Relaxed point defects in BiCu3Se4 (I-42m)

Each is one defect in a periodic cell, named by the atoms that it adds and removes. Nearby atoms may have rearranged, and its site needn't be the most stable one. Unless it was free, the lattice is the bulk crystal's, which may come from another functional.

One Se vacancy (Bi6Cu18Se23), relaxed in r2SCAN:
47
Lattice="2.8674 -8.6021 -5.6847 2.8674 8.6021 -5.6847 8.6021 -2.8674 5.6847" pbc="T T T"
Cu 5.785 -3.051 -8.449
Se 10.333 -1.459 -7.207
Se 4.542 -1.381 -7.226
Se 4.445 4.4 -7.201
Bi 8.44 2.522 -5.874
Cu 5.789 -5.879 -5.673
Bi 2.936 -3 -5.653
Bi 8.675 -3.019 -5.645
Cu 11.506 -0.08 -5.634
Bi 2.899 2.734 -5.645
Cu 5.844 5.594 -5.649
Bi 2.941 8.493 -5.639
Cu 5.471 -0.499 -5.299
Se 10.165 1.3 -4.18
Se 7.218 4.252 -4.184
Se 7.036 -7.127 -4.052
Se 12.728 -1.431 -4.081
Se 4.488 6.803 -4.089
Se 4.546 -4.619 -4.049
Se 10.203 -4.616 -4.042
Se 7.118 -1.455 -3.992
Se 4.547 1.196 -4.034
Cu 6.151 -9.09 -3.17
Cu 2.573 -5.495 -3.174
Cu 11.477 -3.015 -2.773
Cu 2.944 -0.121 -2.818
Cu 8.689 -0.05 -2.824
Cu 5.883 2.777 -2.813
Cu 11.502 2.817 -2.844
Cu 8.732 5.583 -2.845
Cu 8.614 -5.87 -2.739
Cu 5.811 -3.048 -2.734
Se 9.904 -1.695 -1.554
Se 1.652 1.467 -1.558
Se 9.917 -7.464 -1.541
Se 4.2 -1.738 -1.544
Se 7.416 1.485 -1.528
Se 4.242 3.988 -1.536
Se 9.946 4.03 -1.501
Se 7.303 -4.371 -1.387
Cu 8.667 -2.986 0.024
Bi 5.794 -0.116 0.025
Cu 8.661 2.767 0.065
Se 9.949 -4.236 1.592
Se 7.41 -1.711 1.582
Se 9.922 1.464 1.612
Cu 8.647 -0.125 2.881
